Relaxed crystal structures

LaPt2Al (Cmcm), relaxed in r2SCAN:
{"group": "Cmcm", "cell": {"a": 4.11, "b": 19.17, "c": 4.182}, "sites": [["La", "4c", 0, 0.0961, 0.25], ["Al", "4c", 0, 0.3219, 0.25], ["Pt", "4c", 0, 0.451, 0.25], ["Pt", "4c", 0, 0.7499, 0.25]]}

LaPt2Al (Cmcm), relaxed in PBEsol:
{"group": "Cmcm", "cell": {"a": 4.059, "b": 19.105, "c": 4.142}, "sites": [["La", "4c", 0, 0.0958, 0.25], ["Al", "4c", 0, 0.3234, 0.25], ["Pt", "4c", 0, 0.4522, 0.25], ["Pt", "4c", 0, 0.7496, 0.25]]}

LaPt2Be (Cmcm), relaxed in r2SCAN:
{"group": "Cmcm", "cell": {"a": 4.021, "b": 17.678, "c": 4.136}, "sites": [["La", "4c", 0, 0.1037, 0.25], ["Be", "4c", 0, 0.3139, 0.25], ["Pt", "4c", 0, 0.4465, 0.25], ["Pt", "4c", 0, 0.7501, 0.25]]}

LaScPt2 (Cmcm), relaxed in r2SCAN:
{"group": "Cmcm", "cell": {"a": 3.645, "b": 20.388, "c": 4.599}, "sites": [["La", "4c", 0, 0.816, 0.25], ["Sc", "4c", 0, 0.0529, 0.25], ["Pt", "4c", 0, 0.449, 0.25], ["Pt", "4c", 0, 0.6567, 0.25]]}

LaRhPtAl (Cmcm), relaxed in r2SCAN:
{"group": "Cmcm", "cell": {"a": 4.209, "b": 17.605, "c": 4.372}, "sites": [["La", "4c", 0, 0.1027, 0.25], ["Al", "4c", 0, 0.3155, 0.25], ["Pt", "4c", 0, 0.4548, 0.25], ["Rh", "4c", 0, 0.7486, 0.25]]}

LaLuPt2 (Cmcm), relaxed in r2SCAN:
{"group": "Cmcm", "cell": {"a": 3.677, "b": 20.776, "c": 4.692}, "sites": [["La", "4c", 0, 0.8141, 0.25], ["Lu", "4c", 0, 0.0554, 0.25], ["Pt", "4c", 0, 0.4458, 0.25], ["Pt", "4c", 0, 0.6621, 0.25]]}

LaPt2Al (I41/amd), relaxed in r2SCAN:
{"group": "I4_1/amd", "origin": 1, "cell": {"a": 4.135, "c": 38.589}, "sites": [["La", "8e", 0, 0, 0.3272], ["Al", "8e", 0, 0, 0.2141], ["Pt", "8e", 0, 0, 0.15], ["Pt", "4a", 0, 0, 0], ["Pt", "4b", 0, 0, 0.5]]}

LaPt2Al (Pnma), relaxed in r2SCAN:
{"group": "Pnma", "cell": {"a": 7.496, "b": 6.984, "c": 6.091}, "sites": [["La", "4c", 0.0261, 0.25, 0.1558], ["Pt", "8d", 0.1763, 0.0528, 0.5848], ["Al", "4c", 0.3771, 0.25, 0.8468]]}
